Relaxed structures: SrGaAlSe4

In SrGaAlSe4, every Se atom was replaced by S or Te. Each began in the structure of SrGaAlSe4, and the atoms and the lattice relaxed within its symmetry.

SrGaAlSe4 (P4/nbm), relaxed in r2SCAN (our DFT code):
{"group": "P4/nbm", "origin": 2, "cell": {"a": 7.807, "c": 6.227}, "sites": [["Al", "2c", 0.25, 0.75, 0], ["Ga", "2d", 0.25, 0.75, 0.5], ["Se", "8m", 0.0831, 0.5831, 0.2459], ["Sr", "2a", 0.25, 0.25, 0]]}

SrGaAlSe4 (P4/nbm), relaxed in PBEsol+D3(BJ) (VASP):
{"group": "P4/nbm", "origin": 2, "cell": {"a": 7.515, "c": 6.114}, "sites": [["Al", "2c", 0.25, 0.75, 0], ["Ga", "2d", 0.25, 0.75, 0.5], ["Se", "8m", 0.0751, 0.5751, 0.2485], ["Sr", "2a", 0.25, 0.25, 0]]}

SrGaAlSe4 (P4/nbm), relaxed in r2SCAN+D3(BJ) (our DFT code):
{"group": "P4/nbm", "origin": 2, "cell": {"a": 7.727, "c": 6.195}, "sites": [["Al", "2c", 0.25, 0.75, 0], ["Ga", "2d", 0.25, 0.75, 0.5], ["Se", "8m", 0.0815, 0.5815, 0.2466], ["Sr", "2a", 0.25, 0.25, 0]]}

SrGaAlSe4 (P4/nbm), relaxed in MS-PBEl (VASP):
{"group": "P4/nbm", "origin": 2, "cell": {"a": 7.902, "c": 6.289}, "sites": [["Al", "2c", 0.25, 0.75, 0], ["Ga", "2d", 0.25, 0.75, 0.5], ["Se", "8m", 0.0847, 0.5847, 0.2446], ["Sr", "2a", 0.25, 0.25, 0]]}

SrGaAlSe4 (P4/nbm), relaxed in PBEsol+D3 (SIESTA):
{"group": "P4/nbm", "origin": 2, "cell": {"a": 7.606, "c": 6.179}, "sites": [["Al", "2c", 0.25, 0.75, 0], ["Ga", "2d", 0.25, 0.75, 0.5], ["Se", "8m", 0.0758, 0.5758, 0.2473], ["Sr", "2a", 0.25, 0.25, 0]]}

SrGaAlS4 (P4/nbm), relaxed in MS-PBEl (VASP):
{"group": "P4/nbm", "origin": 2, "cell": {"a": 7.577, "c": 5.988}, "sites": [["Al", "2c", 0.25, 0.75, 0], ["Ga", "2d", 0.25, 0.75, 0.5], ["S", "8m", 0.089, 0.589, 0.2435], ["Sr", "2a", 0.25, 0.25, 0]]}

SrGaAlS4 (P4/nbm), relaxed in PBEsol+D3 (SIESTA):
{"group": "P4/nbm", "origin": 2, "cell": {"a": 7.291, "c": 5.898}, "sites": [["Al", "2c", 0.25, 0.75, 0], ["Ga", "2d", 0.25, 0.75, 0.5], ["S", "8m", 0.0801, 0.5801, 0.2458], ["Sr", "2a", 0.25, 0.25, 0]]}

SrGaAlTe4 (P4/nbm), relaxed in r2SCAN (our DFT code):
{"group": "P4/nbm", "origin": 2, "cell": {"a": 8.368, "c": 6.741}, "sites": [["Al", "2c", 0.25, 0.75, 0], ["Ga", "2d", 0.25, 0.75, 0.5], ["Sr", "2a", 0.25, 0.25, 0], ["Te", "8m", 0.0782, 0.5782, 0.2476]]}

SrGaAlTe4 (P4/nbm), relaxed in PBEsol (our DFT code):
{"group": "P4/nbm", "origin": 2, "cell": {"a": 8.181, "c": 6.648}, "sites": [["Al", "2c", 0.25, 0.75, 0], ["Ga", "2d", 0.25, 0.75, 0.5], ["Sr", "2a", 0.25, 0.25, 0], ["Te", "8m", 0.0727, 0.5727, 0.2485]]}

SrGaAlTe4 (P4/nbm), relaxed in PBEsol+D3(BJ) (VASP):
{"group": "P4/nbm", "origin": 2, "cell": {"a": 7.988, "c": 6.562}, "sites": [["Al", "2c", 0.25, 0.75, 0], ["Ga", "2d", 0.25, 0.75, 0.5], ["Sr", "2a", 0.25, 0.25, 0], ["Te", "8m", 0.0682, 0.5682, 0.2512]]}

SrGaAlTe4 (P4/nbm), relaxed in r2SCAN+D3(BJ) (our DFT code):
{"group": "P4/nbm", "origin": 2, "cell": {"a": 8.274, "c": 6.699}, "sites": [["Al", "2c", 0.25, 0.75, 0], ["Ga", "2d", 0.25, 0.75, 0.5], ["Sr", "2a", 0.25, 0.25, 0], ["Te", "8m", 0.0763, 0.5763, 0.2485]]}

SrGaAlTe4 (P4/nbm), relaxed in MS-PBEl (VASP):
{"group": "P4/nbm", "origin": 2, "cell": {"a": 8.47, "c": 6.757}, "sites": [["Al", "2c", 0.25, 0.75, 0], ["Ga", "2d", 0.25, 0.75, 0.5], ["Sr", "2a", 0.25, 0.25, 0], ["Te", "8m", 0.0792, 0.5792, 0.2464]]}

SrGaAlTe4 (P4/nbm), relaxed in HSE06 (our DFT code):
{"group": "P4/nbm", "origin": 2, "cell": {"a": 8.341, "c": 6.728}, "sites": [["Al", "2c", 0.25, 0.75, 0], ["Ga", "2d", 0.25, 0.75, 0.5], ["Sr", "2a", 0.25, 0.25, 0], ["Te", "8m", 0.0778, 0.5778, 0.2469]]}

SrGaAlTe4 (P4/nbm), relaxed in PBEsol+D3 (SIESTA):
{"group": "P4/nbm", "origin": 2, "cell": {"a": 8.13, "c": 6.634}, "sites": [["Al", "2c", 0.25, 0.75, 0], ["Ga", "2d", 0.25, 0.75, 0.5], ["Sr", "2a", 0.25, 0.25, 0], ["Te", "8m", 0.0702, 0.5702, 0.2492]]}

SrGaAlS4 (P4/nbm), held on the lattice of SrGaAlSe4, relaxed in r2SCAN (our DFT code):
{"group": "P4/nbm", "origin": 2, "cell": {"a": 7.807, "c": 6.227}, "sites": [["Al", "2c", 0.25, 0.75, 0], ["Ga", "2d", 0.25, 0.75, 0.5], ["S", "8m", 0.0955, 0.5955, 0.2415], ["Sr", "2a", 0.25, 0.25, 0]]}

SrGaAlS4 (P4/nbm), held on the lattice of SrGaAlSe4, relaxed in PBEsol (our DFT code):
{"group": "P4/nbm", "origin": 2, "cell": {"a": 7.669, "c": 6.181}, "sites": [["Al", "2c", 0.25, 0.75, 0], ["Ga", "2d", 0.25, 0.75, 0.5], ["S", "8m", 0.0917, 0.5917, 0.2417], ["Sr", "2a", 0.25, 0.25, 0]]}

SrGaAlS4 (P4/nbm), held on the lattice of SrGaAlSe4, relaxed in MS-PBEl (VASP):
{"group": "P4/nbm", "origin": 2, "cell": {"a": 7.902, "c": 6.289}, "sites": [["Al", "2c", 0.25, 0.75, 0], ["Ga", "2d", 0.25, 0.75, 0.5], ["S", "8m", 0.0975, 0.5975, 0.2406], ["Sr", "2a", 0.25, 0.25, 0]]}

SrGaAlS4 (P4/nbm), held on the lattice of SrGaAlSe4, relaxed in HSE06 (our DFT code):
{"group": "P4/nbm", "origin": 2, "cell": {"a": 7.809, "c": 6.233}, "sites": [["Al", "2c", 0.25, 0.75, 0], ["Ga", "2d", 0.25, 0.75, 0.5], ["S", "8m", 0.096, 0.596, 0.241], ["Sr", "2a", 0.25, 0.25, 0]]}

SrGaAlS4 (P4/nbm), held on the lattice of SrGaAlSe4, relaxed in PBEsol+D3 (SIESTA):
{"group": "P4/nbm", "origin": 2, "cell": {"a": 7.606, "c": 6.179}, "sites": [["Al", "2c", 0.25, 0.75, 0], ["Ga", "2d", 0.25, 0.75, 0.5], ["S", "8m", 0.0883, 0.5883, 0.2419], ["Sr", "2a", 0.25, 0.25, 0]]}
